Relaxed structures from a DFT study of cyclo[CH(SiH2)CHCHCHCH] adsorbed on Ru/Si-terminated CsCl-type RuSi(110)

They can include metastable forms and reference structures, such as a clean host or a free molecule. Learned potentials proposed many of the starting structures, and made any amorphous part.

A slab (C5H7Ru32Si33), relaxed in rev-vdW-DF2 with the first 32 atoms held:
77
Lattice="10.1525 0 0 -3.3842 9.5719 0 0 0 22.5" pbc="T T F"
Ru 0.846 1.196 6
Si 3.384 1.196 6
Ru 5.922 1.196 6
Si 8.46 1.196 6
Si 0 3.59 6
Ru 2.538 3.59 6
Si 5.076 3.59 6
Ru 7.614 3.59 6
Ru -0.846 5.982 6
Si 1.692 5.982 6
Ru 4.23 5.982 6
Si 6.768 5.982 6
Si -1.692 8.375 6
Ru 0.846 8.375 6
Si 3.384 8.375 6
Ru 5.922 8.375 6
Si 0 0 8.072
Ru 2.538 0 8.072
Si 5.076 0 8.072
Ru 7.614 0 8.072
Ru -0.846 2.393 8.072
Si 1.692 2.393 8.072
Ru 4.23 2.393 8.072
Si 6.768 2.393 8.072
Si -1.692 4.786 8.072
Ru 0.846 4.786 8.072
Si 3.384 4.786 8.072
Ru 5.922 4.786 8.072
Ru -2.538 7.179 8.072
Si 0 7.179 8.072
Ru 2.538 7.179 8.072
Si 5.076 7.179 8.072
Ru 0.866 1.164 10.118
Ru 5.877 1.237 10.136
Ru 2.539 3.598 10.136
Ru 7.633 3.567 10.114
Ru -0.795 5.958 10.132
Ru 4.226 5.974 10.077
Ru 0.802 8.401 10.133
Ru 5.924 8.38 10.079
Si 3.393 1.19 10.219
Si 8.439 1.17 10.158
Si -0.02 3.599 10.196
Si 5.089 3.601 10.213
Si 1.71 6.009 10.186
Si 6.763 5.985 10.161
Si -1.698 8.355 10.207
Si 3.407 8.367 10.17
Si 1.713 2.35 12.042
Ru 7.618 0.009 12.115
Ru 5.935 4.826 12.126
Ru 2.572 7.203 12.117
Ru 7.576 7.158 12.12
Ru -0.786 2.416 12.191
Si 3.413 4.833 12.202
Si -0.019 7.161 12.246
Si 1.744 9.549 12.17
Si 6.754 9.563 12.24
Ru 2.555 0.025 12.317
Ru 4.168 2.388 12.318
Si 6.803 2.433 12.268
Ru 0.837 4.791 12.273
Si 8.427 4.795 12.299
Si 5.071 7.196 12.392
H 1.05 4.7 14.004
Si 0.356 3.136 14.175
C 3.393 0.295 14.424
C 4.214 1.538 14.419
C 2.025 0.663 14.509
C 3.334 2.651 14.495
H 5.243 1.546 14.78
C 1.926 2.153 14.81
H 0.411 8.916 14.772
H 3.659 3.625 14.861
H -2.12 9.549 14.882
H -0.391 3.518 15.42
H 1.821 2.235 15.915

A slab (C5H7Ru32Si33), relaxed in rev-vdW-DF2 with the first 32 atoms held:
77
Lattice="10.1525 0 0 -3.3842 9.5719 0 0 0 22.5" pbc="T T F"
Ru 0.846 1.196 6
Si 3.384 1.196 6
Ru 5.922 1.196 6
Si 8.46 1.196 6
Si 0 3.59 6
Ru 2.538 3.59 6
Si 5.076 3.59 6
Ru 7.614 3.59 6
Ru -0.846 5.982 6
Si 1.692 5.982 6
Ru 4.23 5.982 6
Si 6.768 5.982 6
Si -1.692 8.375 6
Ru 0.846 8.375 6
Si 3.384 8.375 6
Ru 5.922 8.375 6
Si 0 0 8.072
Ru 2.538 0 8.072
Si 5.076 0 8.072
Ru 7.614 0 8.072
Ru -0.846 2.393 8.072
Si 1.692 2.393 8.072
Ru 4.23 2.393 8.072
Si 6.768 2.393 8.072
Si -1.692 4.786 8.072
Ru 0.846 4.786 8.072
Si 3.384 4.786 8.072
Ru 5.922 4.786 8.072
Ru -2.538 7.179 8.072
Si 0 7.179 8.072
Ru 2.538 7.179 8.072
Si 5.076 7.179 8.072
Ru 0.878 1.163 10.117
Ru 5.906 1.21 10.096
Ru 2.515 3.614 10.12
Si 5.112 3.626 10.146
Ru 7.617 3.606 10.079
Ru 4.221 5.981 10.088
Ru 5.931 8.372 10.086
Si 3.389 1.194 10.194
Si 8.439 1.186 10.161
Si -0.02 3.582 10.171
Ru -0.773 5.945 10.154
Si 1.707 5.989 10.222
Si 6.77 5.99 10.174
Si -1.707 8.358 10.196
Ru 0.788 8.41 10.157
Si 3.389 8.372 10.176
Si 1.643 2.421 12.086
Ru 9.253 2.365 12.085
Ru 5.927 4.797 12.114
Ru 2.555 7.197 12.133
Ru 7.621 7.153 12.123
Ru 4.242 9.563 12.118
Ru 4.216 2.386 12.157
Si 3.415 4.787 12.238
Si 8.442 4.762 12.248
Si 0.003 7.209 12.246
Si 5.137 0.011 12.256
Ru 2.505 0.077 12.326
Si 6.731 2.371 12.315
Ru 0.884 4.724 12.335
Si 5.089 7.198 12.328
Si 6.738 9.532 12.28
H 2.414 0.173 14.077
Si 3.302 1.65 14.213
H -0.072 2.966 14.505
C 0.876 3.509 14.517
C 0.949 4.917 14.653
H 0.073 5.551 14.789
C 2.098 2.882 15.143
H 4.145 1.141 15.347
C 2.251 5.227 15.251
H 2.62 6.239 15.421
C 2.902 4.077 15.56
H 1.749 2.289 16.013
H 3.901 4.011 15.992
